Relaxed structures: P-1 In4Sn3O12(001) on I-42d CuBSe2(101)

3 cells of In4Sn3O12(001) on 4 of CuBSe2(101), with [100] along [11-1]; the film is strained by +2.5% and −1.3% in the plane and −0.4% along its normal. The learned potential PET-MAD placed the film on the substrate, for up to three pairs of terminations. DFT then relaxed up to 6 Å on each side of the interface, with the rest of the substrate held and the rest of the film rigid, and the same atoms of each slab alone.

The interface (32 B, 32 Cu, 48 In, 144 O, 64 Se and 36 Sn atoms), relaxed in r2SCAN+rVV10:
356
Lattice="-2.6367 5.4954 0 -18.4566 -5.4954 0 0 0 56" pbc="T T F"
Se -17.174 0.525 6.904
Se -11.901 0.525 6.904
Se -6.628 0.525 6.904
Se -1.355 0.525 6.904
Se -20.003 -1.684 7.602
Se -14.73 -1.684 7.602
Se -9.457 -1.684 7.602
Se -6.82 3.812 7.602
B -15.53 -3.503 7.788
B -12.894 1.992 7.788
B -7.62 1.992 7.788
B -2.347 1.992 7.788
B -15.828 -0.084 8.322
B -10.555 -0.084 8.322
B -5.281 -0.084 8.322
B -2.644 5.412 8.322
Se -17.219 -3.863 8.718
Se -14.583 1.632 8.718
Se -9.309 1.632 8.718
Se -4.036 1.632 8.718
Cu -18.515 -2.024 9.45
Cu -13.241 -2.025 9.45
Cu -7.968 -2.025 9.45
Cu -5.331 3.471 9.45
Se -16.889 -0.426 10.076
Se -11.615 -0.426 10.076
Se -6.342 -0.426 10.076
Se -3.705 5.069 10.076
Cu -15.816 -4.206 10.609
Cu -13.18 1.29 10.609
Cu -7.906 1.29 10.609
Cu -2.633 1.29 10.609
Se -19.777 -2.399 11.425
Se -14.504 -2.399 11.425
Se -9.231 -2.399 11.425
Se -6.594 3.096 11.425
B -15.822 -0.838 11.801
B -10.549 -0.838 11.801
B -5.276 -0.838 11.801
B -2.639 4.658 11.801
Se -17.381 -4.635 12.369
Se -14.745 0.86 12.369
Se -9.472 0.86 12.369
Se -4.198 0.86 12.369
B -18.457 -2.945 12.947
B -13.183 -2.945 12.947
B -10.547 2.55 12.947
B -5.273 2.55 12.947
Se -17.138 -1.372 13.312
Se -11.865 -1.372 13.312
Se -6.592 -1.372 13.312
Se -3.955 4.124 13.312
Cu -18.457 0.435 14.104
Cu -13.183 0.435 14.104
Cu -7.91 0.435 14.104
Cu -2.637 0.435 14.104
Se -14.258 -3.37 14.682
Se -11.622 2.125 14.682
Se -6.348 2.125 14.682
Se -1.075 2.125 14.682
Cu -15.82 -1.68 15.26
Cu -10.547 -1.68 15.26
Cu -7.91 3.815 15.26
Cu -2.637 3.815 15.26
Se -19.775 0.127 16.052
Se -14.502 0.127 16.052
Se -9.228 0.127 16.052
Se -3.955 0.127 16.052
B -18.457 -3.795 16.417
B -13.183 -3.795 16.417
B -10.547 1.7 16.417
B -5.273 1.7 16.417
Se -17.381 -2.105 16.996
Se -12.108 -2.105 16.996
Se -9.472 3.39 16.996
Se -4.198 3.39 16.996
B -18.457 -0.415 17.574
B -13.183 -0.415 17.574
B -7.91 -0.415 17.574
B -2.637 -0.415 17.574
Se -17.138 1.159 17.939
Se -11.865 1.159 17.939
Se -6.592 1.158 17.939
Se -1.318 1.159 17.939
Cu -15.82 -2.53 18.731
Cu -10.547 -2.53 18.731
Cu -7.91 2.965 18.731
Cu -2.637 2.965 18.731
Se -19.535 -0.835 19.327
Se -14.242 -0.844 19.331
Se -9.014 -0.835 19.303
Se -3.719 -0.815 19.287
Cu -18.495 -4.673 19.92
Cu -15.851 0.814 19.918
Cu -10.604 0.82 19.922
Cu -5.307 0.85 19.905
Se -17.17 -2.848 20.638
Se -9.277 2.654 20.613
Se -3.962 2.674 20.593
Se -11.867 -2.879 20.705
B -7.947 -1.286 21.034
B -5.245 4.261 20.983
B -18.465 -1.287 21.082
B -13.169 -1.304 21.079
Se -6.901 0.418 21.606
Se -17.406 0.409 21.665
Se -12.096 0.392 21.701
Se -1.574 0.421 21.679
B -7.983 2.124 22.126
B -2.646 2.193 22.123
B -15.931 -3.387 22.182
B -13.203 2.085 22.251
Se -6.668 3.745 22.409
Se -19.712 -1.871 22.646
Se -14.547 -1.833 22.568
Se -9.237 -1.824 22.587
Cu -5.182 0.13 23.114
Cu -10.221 0.275 23.133
Cu -18.24 -5.381 23.189
Cu -15.686 0.174 23.252
Se -3.895 1.95 23.694
Se -8.714 1.901 23.989
Se -16.612 -3.78 24.072
Se -14.023 1.641 24.102
Cu -13.4 -2.874 24.288
Cu -5.533 3.705 24.361
Cu -7.941 -2.297 24.465
Cu -18.679 -3.958 25.094
O -8.244 -0.964 25.885
O -17.19 -0.177 25.916
O -14.217 -2.625 25.995
O -1.787 0.944 25.978
O -10.992 1.776 25.998
O -4.871 3.561 26.112
Sn -15.894 -1.634 26.246
Sn -9.696 0.28 26.326
Sn -3.441 2.057 26.276
O -11.519 -0.802 26.498
O -5.29 0.933 26.522
O -17.825 -2.751 26.562
In -12.89 0.832 26.566
In -18.988 -0.988 26.779
In -6.668 2.534 26.82
O -14.805 0.124 27.143
O -2.455 3.78 27.15
O -8.605 1.915 27.245
In -14.048 -4.115 27.494
In -8.051 -2.207 27.613
In -1.785 -0.394 27.611
O -16.151 -4.761 27.856
O -12.742 2.443 27.892
O -6.5 4.236 28.026
O -15.834 -2.134 28.227
O -3.351 1.396 28.23
O -9.567 -0.422 28.269
Sn -11.323 -1.553 28.437
Sn -17.443 -3.368 28.509
Sn -5.109 0.24 28.467
O -13.036 -2.626 28.729
O -6.828 -0.83 28.748
O -0.653 1.012 28.814
O -18.663 -1.743 29.005
O -12.5 0.032 29.025
O -6.302 1.829 29.024
In -14.572 -0.717 29.2
In -2.263 2.945 29.246
In -8.445 1.116 29.26
O -16.538 0.374 29.476
O -10.414 2.182 29.482
O -4.202 3.991 29.49
O -10.728 -2.153 30.328
Sn -12.213 1.619 30.336
Sn -6.032 3.458 30.321
O -16.847 -3.985 30.35
O -4.562 -0.317 30.361
Sn -18.312 -0.194 30.366
In -13.127 -3.403 30.796
In -6.98 -1.59 30.818
In -0.823 0.231 30.847
O -7.952 2.625 30.944
O -14.567 -1.815 30.983
O -20.247 -1.03 30.98
O -8.403 0.009 31.004
O -14.115 0.802 30.972
O -2.253 1.842 31.001
O -17.899 -1.578 31.897
O -11.747 0.253 31.897
O -17.423 1.056 31.883
O -5.595 2.085 31.897
O -11.271 2.887 31.883
O -5.119 4.719 31.883
In -16.223 -2.83 32.05
In -10.07 -0.998 32.05
In -3.918 0.834 32.05
Sn -19.8 -2.383 32.541
Sn -13.648 -0.551 32.541
Sn -7.496 1.28 32.541
O -18.695 -4.148 32.592
O -12.543 -2.316 32.592
O -6.39 -0.484 32.592
O -15.469 -1.085 33.336
O -9.317 0.747 33.336
O -3.165 2.578 33.336
In -17.44 0.012 33.677
In -11.288 1.843 33.677
In -5.136 3.675 33.677
O -19.537 -0.811 33.855
O -13.384 1.02 33.855
O -7.232 2.852 33.855
O -16.333 -3.662 34.083
O -10.181 -1.83 34.083
O -4.028 0.002 34.083
Sn -18.075 -4.74 34.474
Sn -11.923 -2.909 34.474
Sn -5.771 -1.077 34.474
O -16.24 1.415 34.927
O -10.088 3.247 34.927
O -3.936 5.078 34.927
O -19.343 -3.245 34.977
O -13.19 -1.414 34.977
O -7.038 0.418 34.977
In -15.251 -2.142 35.219
In -9.098 -0.31 35.219
In -2.946 1.522 35.219
O -17.186 -1.006 35.55
O -11.033 0.826 35.55
O -4.881 2.658 35.55
In -19.062 -1.66 36.317
In -12.91 0.172 36.317
In -6.757 2.004 36.317
O -20.111 0.215 36.386
O -13.959 2.047 36.386
O -7.807 3.879 36.386
Sn -16.483 0.578 36.835
Sn -10.331 2.41 36.835
Sn -4.178 4.241 36.835
O -15.295 -3.395 36.919
O -9.143 -1.563 36.919
O -2.991 0.268 36.919
O -14.881 -0.654 36.958
O -8.729 1.178 36.958
O -2.577 3.01 36.958
O -18.453 -3.024 37.939
O -12.301 -1.192 37.939
O -6.149 0.639 37.939
O -18.038 -0.282 37.975
O -11.886 1.55 37.975
O -5.734 3.382 37.975
Sn -16.849 -4.253 38.061
Sn -10.697 -2.422 38.061
Sn -4.545 -0.59 38.061
O -13.23 -3.894 38.513
O -7.077 -2.062 38.513
O -0.925 -0.23 38.513
In -14.273 -2.017 38.576
In -8.121 -0.186 38.576
In -1.968 1.646 38.576
O -16.148 -2.672 39.347
O -9.995 -0.84 39.347
O -3.843 0.992 39.347
In -18.085 -1.533 39.677
In -11.933 0.298 39.677
In -5.78 2.13 39.677
O -13.993 -0.44 39.926
O -7.841 1.392 39.926
O -1.688 3.224 39.926
O -19.729 0.402 39.969
O -13.577 2.234 39.969
O -7.424 4.066 39.969
Sn -15.258 1.062 40.422
Sn -9.106 2.894 40.422
Sn -2.954 4.726 40.422
O -17.002 -0.016 40.811
O -10.85 1.816 40.811
O -4.698 3.648 40.811
O -13.795 -2.871 41.047
O -7.643 -1.039 41.047
O -1.491 0.793 41.047
In -15.891 -3.688 41.219
In -9.739 -1.856 41.219
In -3.587 -0.024 41.219
O -17.862 -2.59 41.558
O -11.71 -0.758 41.558
O -5.558 1.073 41.558
O -14.644 0.469 42.308
O -8.492 2.301 42.308
O -2.34 4.133 42.308
Sn -13.532 -1.293 42.351
Sn -7.38 0.539 42.351
Sn -1.227 2.37 42.351
In -17.108 -0.845 42.845
In -10.956 0.986 42.845
In -4.804 2.818 42.845
O -15.911 -4.733 43.012
O -9.759 -2.902 43.012
O -15.435 -2.098 42.999
O -3.606 -1.07 43.012
O -9.282 -0.266 42.999
O -3.13 1.565 42.999
O -13.092 -2.666 43.924
O -18.769 -1.864 43.909
O -6.94 -0.834 43.924
O -12.616 -0.032 43.909
O -0.788 0.998 43.924
O -6.464 1.8 43.909
In -20.208 -0.274 44.103
In -14.056 1.557 44.103
In -7.903 3.389 44.103
O -16.443 0.316 44.525
O -10.291 2.148 44.525
O -4.139 3.98 44.525
Sn -15.016 -3.488 44.565
Sn -8.863 -1.656 44.565
Sn -2.711 0.176 44.565
O -16.811 -4.067 45.428
O -10.658 -2.235 45.428
O -4.506 -0.404 45.428
In -18.732 -3.002 45.641
In -12.58 -1.17 45.641
In -6.428 0.661 45.641
O -14.687 -1.869 45.864
O -8.535 -0.037 45.864
O -2.383 1.795 45.864
O -20.344 -1.021 46.173
O -14.192 0.811 46.173
O -8.039 2.642 46.173
Sn -15.905 -0.263 46.407
Sn -9.752 1.568 46.407
Sn -3.6 3.4 46.407
O -17.585 -1.485 46.577
O -11.433 0.346 46.577
O -5.28 2.178 46.577
O -14.562 -4.316 46.914
O -8.41 -2.484 46.914
O -2.258 -0.653 46.914
In -19.236 0.359 47.451
In -13.083 2.191 47.451
In -6.931 4.022 47.451
O -18.578 -3.829 47.739
O -12.426 -1.997 47.739
O -6.274 -0.166 47.739
In -14.405 -2.586 48.043
In -8.252 -0.755 48.043
In -2.1 1.077 48.043
O -15.672 -0.922 48.349
O -9.52 0.91 48.349
O -3.368 2.742 48.349
Sn -17.478 -2.085 48.532
Sn -11.326 -0.253 48.532
Sn -5.174 1.579 48.532
O -16.148 -3.497 48.896
O -9.996 -1.666 48.896
O -3.844 0.166 48.896
O -18.922 -0.946 49.069
O -12.77 0.885 49.069
O -6.618 2.717 49.069

The strained slab of P-1 In4Sn3O12(001) alone (48 In, 144 O and 36 Sn atoms), relaxed in r2SCAN+rVV10:
228
Lattice="-2.6367 5.4954 0 -18.4566 -5.4954 0 0 0 38.4" pbc="T T F"
O -14.431 -2.775 7.593
O -8.279 -0.943 7.594
O -2.126 0.889 7.594
O -17.185 -0.217 7.77
O -11.033 1.615 7.77
O -4.88 3.446 7.77
Sn -15.864 -1.632 8.136
Sn -9.712 0.2 8.136
Sn -3.56 2.032 8.136
O -17.66 -2.799 8.311
O -11.508 -0.967 8.311
O -5.356 0.865 8.311
In -18.931 -1.135 8.621
In -12.779 0.697 8.621
In -6.627 2.528 8.621
O -14.755 0.109 8.922
O -8.603 1.94 8.922
O -2.451 3.772 8.922
In -14.098 -4.081 9.212
In -7.946 -2.249 9.212
In -1.794 -0.417 9.212
O -18.78 0.589 9.761
O -12.628 2.421 9.761
O -6.476 4.252 9.761
O -15.759 -2.228 10.088
O -9.606 -0.396 10.088
O -3.454 1.436 10.088
Sn -17.435 -3.455 10.247
Sn -11.283 -1.623 10.247
Sn -5.131 0.208 10.247
O -12.99 -2.696 10.477
O -6.838 -0.864 10.477
O -0.685 0.967 10.477
O -18.646 -1.849 10.793
O -12.493 -0.017 10.793
O -6.341 1.815 10.793
In -14.605 -0.712 11.016
In -8.452 1.12 11.016
In -2.3 2.952 11.016
O -16.53 0.349 11.224
O -10.378 2.181 11.224
O -4.226 4.013 11.224
O -16.902 -4.024 12.134
O -10.749 -2.192 12.134
O -4.597 -0.36 12.134
Sn -18.325 -0.214 12.077
Sn -12.173 1.618 12.077
Sn -6.021 3.45 12.077
In -13.127 -3.434 12.552
In -6.975 -1.602 12.552
In -0.823 0.23 12.552
O -20.258 -1.054 12.716
O -14.105 0.777 12.716
O -7.953 2.609 12.716
O -14.55 -1.842 12.756
O -8.398 -0.01 12.756
O -2.246 1.822 12.756
O -17.897 -1.595 13.646
O -11.745 0.237 13.646
O -17.421 1.039 13.632
O -5.593 2.069 13.646
O -11.269 2.871 13.632
O -5.117 4.703 13.632
In -16.221 -2.846 13.798
In -10.068 -1.014 13.798
In -3.916 0.818 13.798
O -18.693 -4.164 14.34
Sn -19.798 -2.4 14.29
O -12.54 -2.332 14.34
Sn -13.646 -0.568 14.29
O -6.388 -0.5 14.34
Sn -7.494 1.264 14.29
O -15.467 -1.102 15.084
O -9.315 0.73 15.084
O -3.163 2.562 15.084
In -17.438 -0.005 15.425
In -11.286 1.827 15.425
In -5.134 3.659 15.425
O -19.534 -0.828 15.603
O -13.382 1.004 15.603
O -7.23 2.836 15.603
O -16.331 -3.678 15.832
O -10.178 -1.846 15.832
O -4.026 -0.014 15.832
Sn -18.073 -4.757 16.222
Sn -11.921 -2.925 16.222
Sn -5.769 -1.093 16.222
O -19.34 -3.262 16.725
O -13.188 -1.43 16.725
O -7.036 0.402 16.725
O -16.238 1.398 16.675
O -10.086 3.23 16.675
O -3.934 5.062 16.675
In -15.248 -2.159 16.967
In -9.096 -0.327 16.967
In -2.944 1.505 16.967
O -17.184 -1.022 17.298
O -11.031 0.81 17.298
O -4.879 2.641 17.298
In -19.06 -1.676 18.066
O -20.109 0.199 18.135
In -12.908 0.156 18.066
O -13.957 2.03 18.135
In -6.755 1.987 18.066
O -7.805 3.862 18.135
Sn -16.481 0.561 18.584
Sn -10.328 2.393 18.584
Sn -4.176 4.225 18.584
O -15.293 -3.412 18.667
O -9.141 -1.58 18.667
O -14.879 -0.67 18.706
O -2.989 0.252 18.667
O -8.727 1.162 18.706
O -2.574 2.993 18.706
O -18.451 -3.04 19.688
O -12.299 -1.209 19.688
O -18.036 -0.298 19.724
O -6.147 0.623 19.688
O -11.884 1.534 19.724
O -5.732 3.365 19.724
Sn -16.847 -4.27 19.809
Sn -10.695 -2.438 19.809
Sn -4.543 -0.606 19.809
O -13.227 -3.91 20.261
O -7.075 -2.079 20.261
In -14.271 -2.034 20.324
In -8.118 -0.202 20.324
O -0.923 -0.247 20.261
In -1.966 1.63 20.324
O -16.145 -2.688 21.095
O -9.993 -0.857 21.095
O -3.841 0.975 21.095
In -18.083 -1.55 21.425
In -11.931 0.282 21.425
In -5.778 2.114 21.425
O -13.991 -0.456 21.674
O -19.727 0.386 21.717
O -7.838 1.376 21.674
O -13.575 2.217 21.717
O -1.686 3.208 21.674
O -7.422 4.049 21.717
Sn -15.256 1.046 22.171
Sn -9.104 2.877 22.171
Sn -2.951 4.709 22.171
O -17 -0.032 22.56
O -10.848 1.8 22.56
O -4.696 3.631 22.56
O -13.793 -2.887 22.795
O -7.641 -1.056 22.795
O -1.489 0.776 22.795
In -15.889 -3.704 22.968
In -9.737 -1.873 22.968
In -3.584 -0.041 22.968
O -17.86 -2.606 23.307
O -11.708 -0.775 23.307
O -5.555 1.057 23.307
Sn -13.53 -1.309 24.1
O -14.642 0.453 24.056
Sn -7.377 0.522 24.1
O -8.49 2.285 24.056
Sn -1.225 2.354 24.1
O -2.338 4.116 24.056
In -17.106 -0.862 24.594
In -10.954 0.97 24.594
In -4.802 2.802 24.594
O -15.433 -2.115 24.747
O -9.28 -0.283 24.747
O -3.128 1.549 24.747
O -18.545 0.746 24.761
O -12.393 2.577 24.761
O -6.241 4.409 24.761
O -13.09 -2.682 25.672
O -18.767 -1.88 25.658
O -6.938 -0.85 25.672
O -12.614 -0.048 25.658
O -0.786 0.981 25.672
O -6.462 1.784 25.658
In -20.206 -0.291 25.852
In -14.053 1.541 25.852
In -7.901 3.373 25.852
Sn -15.013 -3.504 26.313
Sn -8.861 -1.672 26.313
Sn -2.709 0.16 26.313
O -16.441 0.3 26.274
O -10.289 2.131 26.274
O -4.137 3.963 26.274
O -16.808 -4.084 27.176
O -10.656 -2.252 27.176
O -4.504 -0.42 27.176
In -18.73 -3.019 27.39
In -12.578 -1.187 27.39
In -6.426 0.645 27.39
O -14.685 -1.885 27.613
O -8.533 -0.053 27.613
O -2.381 1.778 27.613
O -20.342 -1.038 27.921
O -14.19 0.794 27.921
O -8.037 2.626 27.921
Sn -15.902 -0.28 28.156
Sn -9.75 1.552 28.156
Sn -3.598 3.384 28.156
O -17.583 -1.502 28.325
O -11.43 0.33 28.325
O -5.278 2.162 28.325
O -14.56 -4.333 28.662
O -8.408 -2.501 28.662
O -2.256 -0.669 28.662
In -19.233 0.342 29.199
In -13.081 2.174 29.199
In -6.929 4.006 29.199
O -18.576 -3.845 29.488
O -12.424 -2.014 29.488
O -6.272 -0.182 29.488
In -14.403 -2.603 29.791
In -8.25 -0.771 29.791
In -2.098 1.061 29.791
O -15.67 -0.938 30.098
O -9.518 0.893 30.098
O -3.366 2.725 30.098
Sn -17.476 -2.101 30.28
Sn -11.324 -0.269 30.28
Sn -5.171 1.562 30.28
O -16.146 -3.514 30.644
O -9.994 -1.682 30.644
O -3.842 0.15 30.644
O -18.92 -0.963 30.817
O -12.768 0.869 30.817
O -6.616 2.701 30.817
